Relaxed structures: amorphous Si65La35 oxynitride with 65% N

A learned potential made each cell by melting and quenching, and DFT then relaxed it at 0 K.

A cell of the glass, with its volume free (La14N36O19Si26), relaxed in r2SCAN+rVV10:
95
Lattice="10.8996 0 0 0 10.8996 0 0 0 10.8996" pbc="T T T"
Si 0.436 6.694 0.126
Si 1.216 8.933 0.419
Si 7.306 1.997 0.526
La 8.86 9.258 0.45
N 10.88 3.503 0.588
O 6.58 9.053 0.644
N 1.844 7.381 0.884
O 5.72 1.608 0.987
O 5.316 6.828 1.028
La 10.556 1.281 1.344
La 5.529 4.561 1.611
N 10.556 5.995 1.578
O 0.333 9.756 1.556
O 1.98 1.721 1.715
Si 0.315 4.357 2.018
N 8.061 2.382 2.063
O 4.275 10.813 2.145
N 8.071 5.184 2.217
O 8.65 7.956 2.373
O 8.49 10.59 2.386
Si 5.023 1.309 2.499
N 1.921 4.358 2.597
Si 9.203 6.435 2.66
La 5.964 9.183 2.806
Si 2.447 2.721 2.947
N 4.17 2.671 3.045
Si 8.459 3.768 3.073
Si 8.082 1.04 3.236
N 10.206 3.606 3.217
La 1.836 6.75 3.308
N 6.345 0.963 3.53
O 5.335 5.346 3.775
N 4.304 7.833 4.023
La 9.98 9.472 3.956
N 9.537 1.173 4.19
N 9.949 6.617 4.191
O 1.861 9.1 4.227
N 1.544 2.096 4.367
Si 10.689 2.458 4.429
O 7.714 3.563 4.508
Si 5.376 6.663 4.751
Si 3.358 9.044 4.851
N 7.32 10.059 4.879
Si 6.033 0.292 5.083
N 7.093 7.125 5.053
N 4.499 10.347 5.28
La 4.947 3.664 5.481
Si 8.894 6.678 5.533
O 1.993 6.362 5.6
Si 7.403 8.694 5.812
Si 1.574 2.418 6.12
N 10.826 3.015 6.058
N 5.968 1.509 6.236
N 4.727 6.114 6.247
N 9.065 8.353 6.182
Si 3.214 6.817 6.61
N 3.287 8.562 6.568
La 8.387 2.919 6.682
N 2.803 3.506 6.678
N 9.039 5.591 6.831
Si 4.637 9.567 6.848
N 6.182 8.745 7
La 0.53 5.19 7.128
N 1.696 1.472 7.651
N 6.561 4.032 7.773
La 6.714 6.289 7.78
Si 5.616 1.204 7.86
O 2.576 6.394 8.037
La 10.287 9.168 8.029
N 9.773 0.641 8.148
Si 2.929 2.755 8.242
N 5.026 10.526 8.287
O 7.137 1.376 8.486
Si 6.288 9.29 8.643
Si 0.269 1.489 8.668
N 4.611 2.334 8.711
O 10.699 3.127 8.892
N 7.927 9.699 8.962
Si 8.348 0.47 9.1
Si 5.772 3.656 9.223
N 5.529 7.957 9.41
N 2.383 3.317 9.736
N 0.5 5.525 9.801
O 4.97 4.933 9.883
O 0.694 0.884 10.127
Si 0.841 3.86 10.071
La 3.442 6.73 10.062
N 10.834 8.213 10.282
N 6.919 3.389 10.531
O 7.715 6.85 10.508
O 2.427 9.647 10.536
La 8.863 4.803 10.619
N 8.43 0.913 10.737
La 3.17 0.859 10.785
Si 6.291 7.595 10.869

A cell of the glass, with its volume free (La15N37O21Si27), relaxed in r2SCAN+rVV10:
100
Lattice="11.1266 0 0 0 11.1266 0 0 0 11.1266" pbc="T T T"
O 1.163 5.127 0.047
N 9.457 4.852 0.136
Si 10.249 8.673 0.148
Si 5.7 5.756 0.195
O 8.512 8.495 0.274
N 6.714 4.413 0.71
Si 10.809 5.699 0.687
Si 9.153 0.231 1.045
Si 3.494 10.102 0.995
N 10.344 10.178 0.96
O 2.824 0.526 1.093
N 10.796 7.311 1.052
N 4.791 2.273 1.158
O 5.298 6.72 1.495
Si 1.739 4.627 1.633
N 2.471 8.969 1.618
O 5.03 10.274 1.557
N 2.091 3.012 1.687
Si 5.846 3.389 1.86
O 9.812 1.522 1.95
Si 3.328 1.859 2.016
La 6.623 8.804 1.961
O 7.655 11.041 2.013
O 0.144 4.893 2.147
N 2.766 5.815 2.147
O 7.191 2.498 2.513
La 9.001 4.165 2.524
Si 4.352 5.87 2.683
La 0.502 8.787 2.812
N 5.204 4.435 3.031
Si 7.307 0.999 3.276
Si 10.172 1.366 3.601
N 3.35 1.637 3.732
O 7.273 7.397 3.809
O 9.323 5.87 4.042
N 4.473 6.987 4.01
N 11.115 11.101 3.996
N 10.336 2.955 4.179
N 9.453 8.804 4.22
N 8.679 0.696 4.254
N 6.112 0.985 4.392
La 1.533 3.179 4.502
O 1.637 7.8 4.518
Si 8.819 7.315 4.627
Si 9.674 10.389 4.727
Si 4.474 0.85 4.776
Si 5.972 7.183 4.828
Si 2.995 7.051 4.994
N 4.141 10.344 5.007
La 4.954 3.969 5.506
O 6.441 5.782 5.539
N 2.76 5.42 5.576
La 1.917 10.452 5.59
N 6.126 8.429 5.968
La 9.321 4.302 6.105
N 3.44 8.175 6.246
Si 4.737 9.355 6.236
N 4.37 1.617 6.346
O 8.896 6.954 6.254
N 9.66 10.553 6.421
La 7.321 0.829 6.497
O 7.121 3.242 6.647
N 0.95 1.282 6.675
N 0.578 4.205 6.77
Si 1.88 5.283 7.063
Si 10.505 0.657 7.223
N 9.818 2.25 7.442
Si 0.464 2.694 7.542
O 1.395 6.873 7.485
La 6.873 6.792 7.612
Si 2.621 7.995 7.687
La 10.459 8.554 7.818
N 4.817 10.243 7.826
Si 4.524 0.985 7.92
O 1.784 9.389 7.894
N 5.452 4.823 8.02
Si 6.521 3.464 8.242
N 2.759 4.834 8.413
N 5.954 1.839 8.607
O 10.592 0.018 8.726
N 3.933 7.525 8.787
O 8.448 8.053 8.836
Si 4.174 5.613 8.872
O 3.364 1.188 9.047
N 7.88 4.026 9.145
O 0.835 2.645 9.151
Si 4.684 9.161 9.318
La 9.655 2.452 9.887
N 0.154 8.626 9.944
La 1.335 10.779 9.999
N 6.185 9.063 10.132
La 2.912 3.195 10.205
Si 7.531 8.091 10.164
N 7.021 6.448 10.415
N 3.561 9.745 10.426
Si 7.893 4.918 10.589
N 4.277 5.379 10.552
La 6.095 0.637 10.833
N 8.378 0.853 10.829
La 2.407 7.369 11.114

A cell of the glass, with its volume free (La15N39O20Si28), relaxed in r2SCAN+rVV10:
102
Lattice="11.2247 0 0 0 11.2247 0 0 0 11.2247" pbc="T T T"
Si 0.235 4.864 0.018
N 9.749 4.674 0.198
Si 10.245 0.48 0.385
Si 4.376 3.079 0.363
Si 6.569 4.814 0.518
O 4.933 1.63 0.786
N 9.5 1.887 1.042
O 10.663 8.275 1.017
Si 3.9 8.555 1.086
N 6.024 6.185 1.223
Si 7.381 9.497 1.191
O 3.161 9.95 1.188
N 5.717 8.773 1.312
N 7.189 11.14 1.321
Si 9.165 3.539 1.356
La 1.434 2.125 1.572
N 0.83 4.46 1.568
O 3.573 3.728 1.669
N 7.448 3.76 1.663
O 10.367 10.756 1.777
La 1.249 6.964 2.045
Si 10.129 9.162 2.243
La 4.89 11.145 2.312
Si 5.536 7.277 2.355
N 3.796 7.582 2.548
N 8.424 9.004 2.554
O 9.695 3.926 2.856
Si 0.073 4.365 3.098
La 8.588 0.574 3.233
N 3.167 1.606 3.159
Si 3.783 3.201 3.207
Si 7.022 3.826 3.476
N 11.104 8.739 3.538
N 5.31 3.792 3.632
N 0.516 2.923 3.906
N 0.152 5.828 3.908
N 6.299 7.548 3.921
Si 7.433 8.922 3.991
N 6.578 10.384 3.978
O 1.73 10.669 4.174
N 7.462 2.372 4.411
N 7.66 5.105 4.437
Si 2.784 0.649 4.52
N 2.998 3.972 4.579
Si 0.371 9.888 4.692
O 10.409 11.035 4.833
N 4.208 11.183 5.015
La 3.828 7.988 5.132
Si 1.583 3.186 5.189
Si 4.596 4.225 5.176
Si 6.63 6.243 5.151
La 10.084 7.175 5.171
N 8.336 8.875 5.42
Si 5.746 10.671 5.409
La 9.573 3.519 5.525
N 4.98 5.805 5.634
O 2.111 1.632 5.713
Si 6.673 2.298 5.999
N 0.553 8.93 6.139
N 5.126 3.061 6.323
O 0.753 3.937 6.379
N 5.603 9.165 6.359
N 6.512 0.568 6.496
N 7.228 6.764 6.699
Si 7.251 8.463 6.727
La 9.656 10.655 7.034
N 7.629 3.245 7.064
N 3.044 9.818 7.255
La 3.97 1.106 7.423
N 9.958 1.839 7.41
Si 1.498 9.216 7.61
La 5.827 4.956 7.925
Si 4.549 9.298 7.87
La 0.667 5.642 8.088
N 7.739 9.439 8.053
Si 8.504 2.309 8.172
Si 6.813 10.942 8.154
O 2.591 2.811 8.276
O 0.467 10.29 8.396
N 4.551 7.696 8.491
N 1.653 7.805 8.624
N 7.676 0.986 8.827
N 5.261 10.593 8.763
La 0.509 1.6 8.893
N 9.756 6.068 8.889
N 3.126 5.412 9.167
Si 3.128 7.147 9.312
O 8.714 3.359 9.46
Si 2.502 3.884 9.532
N 0.81 3.919 9.914
Si 9.003 4.963 9.898
La 10.337 8.407 10.033
La 6.27 7.669 10.278
O 7.467 5.471 10.376
O 9.68 10.885 10.371
O 3.045 2.827 10.689
N 5.563 3.881 10.748
O 3.547 7.685 10.934
La 7.165 1.609 11.014
O 0.663 6.415 10.966
O 0.554 0.864 11.147
O 8.049 8.769 11.116

A cell of the glass, with its volume free (La14N38O20Si28), relaxed in r2SCAN+rVV10:
100
Lattice="10.9733 0 0 0 10.9733 0 0 0 10.9733" pbc="T T T"
O 2.686 2.313 0.098
Si 7.432 2.374 0.069
Si 3.098 3.936 0.345
La 4.889 8.08 0.456
N 3.575 9.945 0.547
N 10.899 2.03 0.619
N 1.671 4.813 0.596
O 8.151 3.872 0.71
Si 2.061 6.496 0.759
Si 0.047 8.605 1.011
La 4.889 1.05 1.116
N 7.512 1.036 1.083
Si 8.62 6.983 1.287
N 0.859 10.036 1.319
N 0.71 7.18 1.515
O 4.136 3.757 1.605
O 9.348 8.527 1.574
N 6.925 6.891 1.69
Si 2.451 10.023 1.859
N 3.337 6.596 1.967
Si 8.627 4.395 2.229
O 6.139 9.312 2.239
N 9.368 5.885 2.34
O 2.931 0.571 2.391
Si 10.835 2.078 2.356
O 9.904 3.451 2.638
N 1.316 2.649 3.048
Si 6.373 7.877 3.01
La 1 4.947 3.056
La 7.849 10.762 3.126
O 7.404 3.987 3.158
N 10.041 0.982 3.406
N 2.775 9.056 3.378
La 5.22 4.683 3.508
Si 3.374 7.368 3.476
Si 2.412 1.545 3.602
N 5.046 7.38 3.933
O 5.584 0.335 3.973
O 3.794 2.252 4.164
La 10.104 7.473 4.209
O 7.511 8.273 4.211
N 0.098 9.516 4.475
Si 10.918 0.249 4.698
N 1.763 0.467 4.735
Si 1.762 9.671 4.681
N 2.524 6.502 4.834
Si 5.13 1.582 4.918
O 10.379 5.181 4.994
La 8.759 3.145 5.118
N 6.24 2.749 5.18
La 4.666 9.426 5.539
N 8.402 10.258 5.572
Si 7.795 8.741 5.836
N 4.433 4.512 5.931
N 7.295 4.96 6.001
N 2.425 9.052 6.129
Si 2.987 5.234 6.18
O 8.673 7.384 6.235
O 4.547 0.792 6.276
N 10.626 0.819 6.28
Si 5.963 3.953 6.382
N 1.512 4.348 6.426
Si 2.029 7.442 6.363
Si 0.101 5.371 6.511
N 0.411 7.08 6.673
Si 9.087 0.322 6.811
N 8.278 1.807 6.938
Si 8.246 5.809 7.035
La 1.645 2.03 7.142
N 6.58 8.848 7.095
N 3.031 6.475 7.436
N 9.756 5.157 7.629
Si 4.682 0.622 7.975
N 6.137 3.417 8.067
O 4.088 10.103 8.16
Si 7.354 2.094 8.277
N 8.867 10.294 8.284
N 6.34 0.591 8.45
N 7.58 6.54 8.399
Si 6.376 7.701 8.437
Si 7.178 10.089 8.36
N 3.797 1.887 8.602
La 9.824 7.755 8.559
Si 3.548 6.226 9.083
O 0.893 3.032 9.244
Si 4.811 3.1 9.199
N 5.094 6.969 9.188
O 6.794 8.96 9.542
O 1.022 0.567 9.587
N 8.395 2.355 9.635
La 2.243 9.566 9.57
N 3.922 4.551 9.778
La 10.227 4.27 10.155
La 6.614 5.237 10.225
N 2.627 7.128 10.23
O 10.745 8.825 10.328
Si 1.202 1.947 10.457
La 9.627 0.168 10.639
N 5.82 2.789 10.603
O 8.887 6.512 10.708

A cell of the glass, with its volume free (La15N37O21Si27), relaxed in r2SCAN+rVV10:
100
Lattice="11.1661 0 0 0 11.1661 0 0 0 11.1661" pbc="T T T"
N 6.782 5.934 0.014
O 5.014 10.912 0.033
N 6.964 2.467 0.85
N 2.854 4.701 0.855
Si 7.709 0.915 1.027
N 9.221 6.63 1.032
N 3.568 8.545 0.998
La 2.914 0.149 1.082
Si 8.481 3.219 1.164
N 9.325 1.693 1.284
La 6.677 8.009 1.544
La 5.24 4.141 1.621
N 0.226 4.723 1.589
O 0.615 0.89 1.716
N 0.082 8.665 1.788
Si 9.991 5.46 2.122
Si 9.727 7.929 2.111
Si 1.814 5.031 2.164
N 1.931 6.776 2.338
Si 3.513 7.453 2.329
N 8.578 9.07 2.398
O 7.292 0.206 2.467
N 8.775 4.258 2.536
N 4.898 6.411 2.468
Si 10.469 1.291 2.55
Si 0.67 7.678 3.121
N 3.383 1.528 3.183
N 10.357 6.698 3.299
O 9.816 0.04 3.374
Si 8.374 10.424 3.388
O 10.497 2.5 3.673
N 2.109 4.336 3.676
Si 9.094 3.376 4.009
Si 5.223 7.061 4.032
N 6.646 7.896 3.973
N 3.797 8.092 3.956
Si 3.061 3.04 4.138
La 5.871 1.147 4.236
O 2.264 10.375 4.195
N 4.741 3.438 4.399
N 7.784 2.418 4.481
Si 2.896 0.661 4.585
N 1.063 8.051 4.714
Si 2.553 8.848 4.837
N 7.515 10.406 4.852
O 5.427 6.01 5.295
Si 6.939 8.847 5.319
La 0.471 5.48 5.432
N 2.187 2.097 5.463
N 9.326 4.176 5.543
Si 5.134 4.395 5.71
N 4.083 0.456 5.83
Si 7.997 3.046 6.068
O 8.167 8.324 6.306
O 2.861 8.9 6.436
O 5.694 8.937 6.407
O 6.602 3.976 6.461
O 4 4.664 6.797
Si 3.107 1.502 6.881
La 10.958 1.852 6.86
La 8.108 6.178 6.95
O 10.408 10.793 6.903
N 8.31 2.004 7.349
O 1.815 6.319 7.329
La 4.076 6.859 7.337
O 10.4 6.906 7.31
La 0.573 9.044 7.301
La 8.198 10.642 7.289
O 0.558 4.048 7.44
N 1.935 0.543 7.787
La 4.354 10.3 7.852
N 4.188 2.114 8.044
Si 1.323 5.15 8.377
O 6.189 6.382 8.355
N 6.366 11.125 8.784
La 6.493 2.368 9.04
Si 10.315 6.91 8.998
N 2.522 4.326 9.264
N 8.781 6.291 9.297
Si 1.488 0.727 9.433
Si 3.486 2.829 9.418
O 3.152 8.727 9.373
O 11.091 1.321 9.478
N 0.368 5.816 9.613
N 10.7 8.5 9.561
Si 5.988 6.728 9.915
N 4.248 6.524 10.211
N 5.84 8.556 10.24
N 2.475 1.792 10.341
N 4.716 3.663 10.343
Si 6.302 10.399 10.316
O 1.412 10.553 10.412
Si 3.567 4.957 10.507
Si 4.139 8.261 10.588
La 0.518 3.451 10.809
Si 8.443 5.813 10.851
O 8.97 4.189 11.066
La 1.264 7.599 11.05
La 10.318 10.454 11.125
N 7.796 10.822 11.067

A cell of the glass, with its volume free (La15N39O20Si28), relaxed in r2SCAN+rVV10:
102
Lattice="11.1916 0 0 0 11.1916 0 0 0 11.1916" pbc="T T T"
La 7.875 0.708 0.306
N 3.963 1.327 0.403
N 0.868 0.176 0.482
Si 7.194 4.254 0.469
N 10.418 4.768 0.6
Si 2.276 1.295 0.732
N 10.366 1.873 0.93
N 8.588 9.562 0.919
Si 4.776 2.755 1.019
O 8.226 3.158 1.177
La 5.147 6.862 1.293
O 2.719 9.473 1.388
Si 9.861 3.434 1.505
La 1.525 5.318 1.519
O 0.776 7.741 1.51
N 6.782 5.333 1.635
N 3.715 3.931 1.698
Si 0.15 0.8 1.968
N 1.767 1.4 2.436
Si 2.088 8.282 2.397
O 6.337 8.418 2.42
Si 7.628 9.353 2.365
N 5.644 2.424 2.552
N 3.09 6.931 2.585
N 7.224 11.135 2.703
O 4.219 0.226 3.204
N 10.408 0.204 3.171
Si 5.773 0.812 3.209
N 10.012 3.511 3.179
Si 4.363 3.579 3.273
O 0.34 5.841 3.522
La 7.488 4.492 3.591
N 8.74 9.198 3.665
Si 8.883 10.892 3.732
Si 2.9 1.134 3.775
N 1.577 8.856 3.891
O 4.984 4.814 4.154
Si 10.6 4.696 4.258
N 3.462 2.638 4.354
La 10.48 7.828 4.446
O 5.981 0.896 4.852
La 3.399 6.922 4.908
La 10.989 1.663 5.049
N 2.166 0.375 5.133
N 8.778 0.506 5.213
O 0.488 3.853 5.199
N 9.373 5.425 5.213
Si 1.928 9.856 5.203
O 7.394 2.962 5.454
Si 7.394 1.352 5.637
O 3.329 9.212 5.886
N 0.645 9.667 6.37
O 5.336 6.753 6.504
La 4.012 2.755 6.624
O 7.061 8.966 6.567
N 1.594 6.838 6.721
La 5.154 10.389 6.723
N 6.973 0.755 7.127
O 9.775 2.541 7.219
La 8.086 4.448 7.158
O 10.167 7.865 7.18
La 0.462 4.728 7.346
Si 0.697 8.188 7.26
Si 6.346 7.706 7.352
La 8.776 10.338 7.64
N 1.947 2.633 7.818
La 1.583 0.121 8.107
N 6.042 3.306 8.095
N 7.65 6.827 8.165
N 5.263 8.542 8.445
Si 6.53 1.669 8.472
Si 9.381 7.207 8.508
La 3.35 6.895 8.668
Si 9.576 2.059 8.776
O 1.154 8.583 8.783
N 5.061 0.796 8.858
N 10.081 5.734 8.853
N 10.628 0.758 9.275
N 8.021 1.772 9.317
Si 2.228 3.323 9.376
O 1.814 4.92 9.409
O 3.836 3.417 9.491
Si 5.362 3.953 9.535
O 10.229 3.302 9.645
N 5.386 5.651 9.645
N 7.435 10.099 9.635
Si 6.95 6.3 9.74
N 9.54 8.395 9.688
Si 6.015 9.156 9.839
N 2.826 10.543 9.969
Si 4.303 0.252 10.25
Si 9.738 4.814 10.24
N 7.986 4.992 10.288
N 6.857 7.776 10.637
Si 8.228 8.88 10.63
Si 0.095 1.471 10.705
N 1.589 2.365 10.673
O 3.291 7.801 10.754
N 5.946 3.216 11.019
La 0.277 9.092 10.955
N 5.056 9.992 11.001
Si 3.433 9.381 11.105
